Relaxed structures: P-3m1 SrMg2N2(10-11) on R-3c Al2O3(01-12)

3 cells of SrMg2N2(10-11) on 3 of Al2O3(01-12), with [11-2-3] along [20-2-1]; the film is strained by −0.2% and −4.3% in the plane and +1.5% along its normal. The learned potential PET-MAD placed the film on the substrate, for up to three pairs of terminations. DFT then relaxed up to 6 Å on each side of the interface, with the rest of the substrate held and the rest of the film rigid, and the same atoms of each slab alone.

The interface (60 Al, 42 Mg, 42 N, 90 O and 21 Sr atoms), relaxed in r2SCAN+rVV10:
255
Lattice="4.7491 5.1145 0 -9.4981 5.1145 0 0 0 50.4" pbc="T T F"
O -1.608 1.017 7.094
O -5.515 3.575 7.096
O -0.766 3.575 7.096
O -6.357 6.132 7.094
O -1.608 6.132 7.094
O -5.515 8.689 7.096
Al -0.135 0.123 7.503
Al -2.239 2.68 7.503
Al -4.884 5.237 7.503
Al -0.135 5.237 7.503
Al -6.988 7.795 7.503
Al -2.239 7.795 7.503
O 0.93 1.597 8.009
O -3.304 4.154 8.009
O 1.445 4.154 8.009
O -3.819 6.712 8.009
O 0.93 6.712 8.009
O -3.304 9.268 8.009
Al -4.731 3.032 8.785
Al 0.019 3.032 8.785
Al -7.141 5.589 8.784
Al -2.392 5.589 8.784
Al 2.357 5.589 8.784
Al -4.731 8.146 8.785
O -1.639 2.291 9.234
O -5.484 4.849 9.234
O -0.735 4.849 9.234
O 4.014 4.849 9.234
O -6.388 7.406 9.234
O -1.639 7.406 9.234
O -4.013 3.118 10.511
O 0.736 3.118 10.511
O -7.86 5.676 10.51
O -3.111 5.676 10.51
O 1.638 5.676 10.51
O -4.013 8.232 10.511
Al -2.373 2.348 10.896
Al -4.75 4.905 10.897
Al -0.001 4.905 10.897
Al -7.122 7.462 10.896
Al -2.373 7.463 10.896
Al -4.75 10.02 10.897
O -0.92 1.233 11.604
O -6.203 3.791 11.604
O -1.454 3.791 11.604
O 3.295 3.791 11.604
O -5.669 6.348 11.604
O -0.92 6.348 11.604
Al -4.749 2.676 12.312
Al 0 2.676 12.312
Al -7.124 5.233 12.312
Al -2.375 5.233 12.312
Al 2.375 5.233 12.312
Al -4.749 7.79 12.312
O -3.102 1.909 12.667
O 1.647 1.909 12.667
O -4.022 4.466 12.667
O 0.727 4.466 12.667
O -3.102 7.023 12.667
O -4.022 9.58 12.667
O -0.727 2.763 14.013
O -6.396 5.32 14.013
O -1.647 5.32 14.013
O 3.102 5.32 14.013
O -5.476 7.878 14.013
O -0.727 7.878 14.013
Al -2.374 1.996 14.368
Al -4.749 4.553 14.368
Al 0 4.553 14.368
Al -7.124 7.11 14.368
Al -2.374 7.11 14.368
Al -4.749 9.668 14.368
O -3.295 3.438 15.076
O 1.454 3.438 15.076
O -8.578 5.995 15.076
O -3.829 5.995 15.076
O 0.92 5.995 15.076
O -3.295 8.553 15.076
Al 0 2.323 15.784
Al -7.124 4.881 15.784
Al -2.374 4.881 15.784
Al 2.374 4.881 15.784
Al -4.749 7.438 15.784
Al 0 7.438 15.784
O -1.647 1.556 16.139
O -5.476 4.113 16.139
O -0.727 4.113 16.139
O -6.396 6.671 16.139
O -1.647 6.671 16.139
O -5.476 9.228 16.139
O -4.022 2.411 17.485
O 0.727 2.411 17.485
O -7.851 4.968 17.485
O -3.102 4.968 17.485
O 1.647 4.968 17.485
O -4.022 7.525 17.485
Al -2.375 1.643 17.84
Al -4.749 4.201 17.84
Al 0 4.201 17.84
Al -7.124 6.758 17.84
Al -2.374 6.758 17.84
Al -4.749 9.315 17.84
O -0.921 0.523 18.531
O -1.454 3.084 18.542
O -0.921 5.641 18.528
O -5.671 5.65 18.528
O -6.202 8.192 18.538
O -1.458 8.208 18.508
Al 0.001 1.959 19.243
Al 2.378 4.511 19.23
Al -0.004 7.096 19.232
Al -7.112 4.522 19.255
Al -2.389 4.538 19.251
Al -4.751 7.07 19.266
O 0.735 3.743 19.642
O -4.017 3.774 19.63
O 1.635 6.298 19.611
O -4.012 8.86 19.643
O -7.877 6.299 19.654
O -3.099 6.324 19.661
O -0.769 2.012 20.911
O -6.414 4.606 20.917
O -1.632 4.601 20.91
O 3.133 4.555 20.892
O -0.706 7.193 20.862
O -5.492 7.123 20.951
Al -0.012 3.841 21.337
Al 2.292 6.395 21.308
Al -4.838 3.777 21.364
Al -7.14 6.253 21.393
Al -2.262 6.494 21.356
Al -4.677 8.944 21.356
O 1.415 2.646 22.141
O -3.28 2.728 22.096
O 0.93 5.228 22.099
O -3.828 5.242 22.215
O -8.612 5.266 22.226
O -3.314 7.816 22.171
Al 2.445 4.121 22.526
Al -0.199 1.597 22.608
Al -2.283 4.248 22.583
Al -4.855 6.729 22.636
O 3.028 5.84 23.026
O -1.528 5.926 23.005
O -5.488 3.316 23.05
O -0.829 3.287 23.062
O -6.342 5.852 23.148
Al 0.183 6.797 23.079
O -5.535 8.437 23.067
Al -7.078 4.105 23.19
Mg -1.693 6.916 24.716
Mg -4.725 8.908 24.879
Mg 2.062 5.515 24.959
N 0.546 6.92 24.963
N -2.65 8.814 25.041
Sr -4.711 4.563 25.306
Sr -7.671 6.543 25.317
Sr -1.307 3.015 25.508
N -0.769 0.418 25.708
N 1.088 3.874 25.944
N -2.316 5.436 25.983
N -5.397 7.233 26.016
Mg -0.161 5.549 26.45
Mg -3.45 7.178 26.569
Mg 3.033 3.835 26.727
Mg -0.553 0.815 27.703
Mg -7.005 4.232 27.683
Mg -3.765 2.52 27.781
N -4.976 4.134 28.299
N -1.771 2.469 28.372
N -8.086 5.861 28.419
Sr 0.713 3.337 28.503
Sr -2.449 5.037 28.472
Sr -5.642 6.699 28.522
N 0.063 5.944 28.598
N -3.118 7.642 28.624
N 3.219 4.203 28.761
Mg -1.124 7.589 29.326
Mg 2.095 5.867 29.357
Mg -4.269 9.282 29.38
Mg -1.592 2.82 30.52
Mg -4.758 4.525 30.52
Mg -7.924 6.23 30.52
N 0.428 2.792 31.221
N -2.738 4.497 31.221
N -5.904 6.201 31.221
Sr 2.923 3.662 31.352
Sr -0.243 5.366 31.352
Sr -3.409 7.071 31.352
N 2.254 6.239 31.488
N -0.912 7.944 31.488
N -4.079 9.649 31.488
Mg -0.475 1.095 32.188
Mg -3.641 2.8 32.188
Mg -6.807 4.505 32.188
Mg 0.609 3.133 33.361
Mg -2.557 4.838 33.361
Mg -5.723 6.543 33.361
N 2.629 3.104 34.061
N -0.537 4.809 34.061
N -3.703 6.514 34.061
Sr 1.958 5.679 34.193
Sr -1.208 7.384 34.193
Sr -4.374 9.089 34.193
N -0.294 1.437 34.328
N -3.46 3.142 34.328
N -6.626 4.847 34.328
Mg -1.44 3.113 35.028
Mg -4.606 4.817 35.028
Mg -7.772 6.522 35.028
Mg 2.81 3.446 36.201
Mg -0.356 5.151 36.201
Mg -3.522 6.856 36.201
N 1.665 5.122 36.901
N -1.501 6.827 36.901
N -4.668 8.531 36.901
Sr -0.589 0.877 37.033
Sr -3.755 2.582 37.033
Sr -6.922 4.287 37.033
N -1.259 3.454 37.168
N -4.425 5.159 37.168
N -7.591 6.864 37.168
Mg 0.761 3.425 37.868
Mg -2.405 5.13 37.868
Mg -5.571 6.835 37.868
Mg 1.848 5.478 39.038
Mg -1.318 7.183 39.038
Mg -4.484 8.887 39.038
N 3.871 5.451 39.686
N 0.704 7.156 39.686
N -2.462 8.861 39.686
Sr -1.53 2.949 39.849
Sr -4.696 4.654 39.849
Sr -7.862 6.359 39.849
N 0.953 3.795 40.028
N -2.213 5.5 40.028
N -5.379 7.205 40.028
Mg 2.965 3.751 40.746
Mg -0.201 5.456 40.746
Mg -3.367 7.161 40.746
Mg -0.658 0.763 41.745
Mg -3.824 2.468 41.745
Mg -6.99 4.173 41.745
N -1.81 2.425 42.431
N -4.976 4.13 42.431
N -8.142 5.835 42.431
Sr 0.639 3.203 42.938
N 3.194 4.204 42.85
Sr -2.527 4.908 42.938
N 0.028 5.909 42.85
Sr -5.693 6.613 42.938
N -3.138 7.614 42.85
Mg 2.057 5.89 43.371
Mg -1.109 7.595 43.371
Mg -4.275 9.299 43.371

The strained slab of P-3m1 SrMg2N2(10-11) alone (42 Mg, 42 N and 21 Sr atoms), relaxed in r2SCAN+rVV10:
105
Lattice="4.7491 5.1145 0 -9.4981 5.1145 0 0 0 32" pbc="T T F"
Mg 1.845 5.445 6.841
Mg -1.321 7.15 6.841
Mg -4.487 8.855 6.841
Sr -1.484 3.021 7.267
Sr -4.651 4.726 7.267
N 3.877 5.432 7.343
Sr -7.817 6.431 7.267
N 0.711 7.137 7.343
N -2.455 8.842 7.343
N 0.963 3.797 7.768
N -2.203 5.501 7.768
N -5.369 7.206 7.768
Mg 2.978 3.752 8.45
Mg -0.188 5.457 8.45
Mg -3.354 7.162 8.45
Mg -0.642 0.771 9.453
Mg -3.808 2.476 9.453
Mg -6.974 4.181 9.453
N -1.793 2.435 10.155
N -4.959 4.14 10.155
N -8.125 5.845 10.155
Sr 0.685 3.273 10.346
Sr -2.481 4.978 10.346
Sr -5.647 6.682 10.346
N 3.199 4.182 10.498
N 0.033 5.887 10.498
N -3.133 7.592 10.498
Mg 2.055 5.858 11.154
Mg -1.111 7.563 11.154
Mg -4.277 9.268 11.154
Mg -1.606 2.797 12.326
Mg -4.772 4.502 12.326
Mg -7.938 6.207 12.326
N 0.414 2.768 13.027
N -2.752 4.473 13.027
N -5.918 6.178 13.027
Sr 2.909 3.638 13.158
Sr -0.257 5.343 13.158
Sr -3.423 7.048 13.158
N 2.24 6.215 13.294
N -0.927 7.92 13.294
N -4.093 9.625 13.294
Mg -0.489 1.072 13.993
Mg -3.655 2.776 13.993
Mg -6.821 4.481 13.993
Mg 0.595 3.11 15.167
Mg -2.571 4.814 15.167
Mg -5.737 6.519 15.167
N 2.615 3.081 15.867
N -0.551 4.786 15.867
N -3.717 6.491 15.867
Sr 1.944 5.656 15.999
Sr -1.222 7.361 15.999
Sr -4.388 9.065 15.999
N -0.308 1.414 16.134
N -3.474 3.118 16.134
N -6.64 4.823 16.134
Mg -1.454 3.089 16.834
Mg -4.62 4.794 16.834
Mg -7.786 6.499 16.834
Mg 2.796 3.422 18.007
Mg -0.37 5.127 18.007
Mg -3.536 6.832 18.007
N 1.65 5.098 18.707
N -1.516 6.803 18.707
N -4.682 8.508 18.707
Sr -0.604 0.854 18.839
Sr -3.77 2.559 18.839
Sr -6.936 4.263 18.839
N -1.273 3.431 18.974
N -4.439 5.136 18.974
N -7.605 6.841 18.974
Mg 0.747 3.402 19.674
Mg -2.419 5.107 19.674
Mg -5.585 6.812 19.674
Mg 1.834 5.454 20.844
Mg -1.332 7.159 20.844
Mg -4.498 8.864 20.844
N 3.856 5.428 21.492
N 0.69 7.133 21.492
N -2.476 8.838 21.492
Sr -1.544 2.926 21.655
Sr -4.71 4.631 21.655
Sr -7.876 6.335 21.655
N 0.939 3.772 21.834
N -2.227 5.476 21.834
N -5.394 7.181 21.834
Mg 2.951 3.728 22.552
Mg -0.215 5.433 22.552
Mg -3.381 7.137 22.552
Mg -0.672 0.74 23.551
Mg -3.838 2.445 23.551
Mg -7.004 4.15 23.551
N -1.824 2.401 24.237
N -4.99 4.106 24.237
N -8.156 5.811 24.237
Sr 0.625 3.18 24.744
N 3.18 4.181 24.656
Sr -2.541 4.885 24.744
N 0.014 5.885 24.656
Sr -5.707 6.589 24.744
N -3.152 7.59 24.656
Mg 2.043 5.866 25.177
Mg -1.123 7.571 25.177
Mg -4.289 9.276 25.177
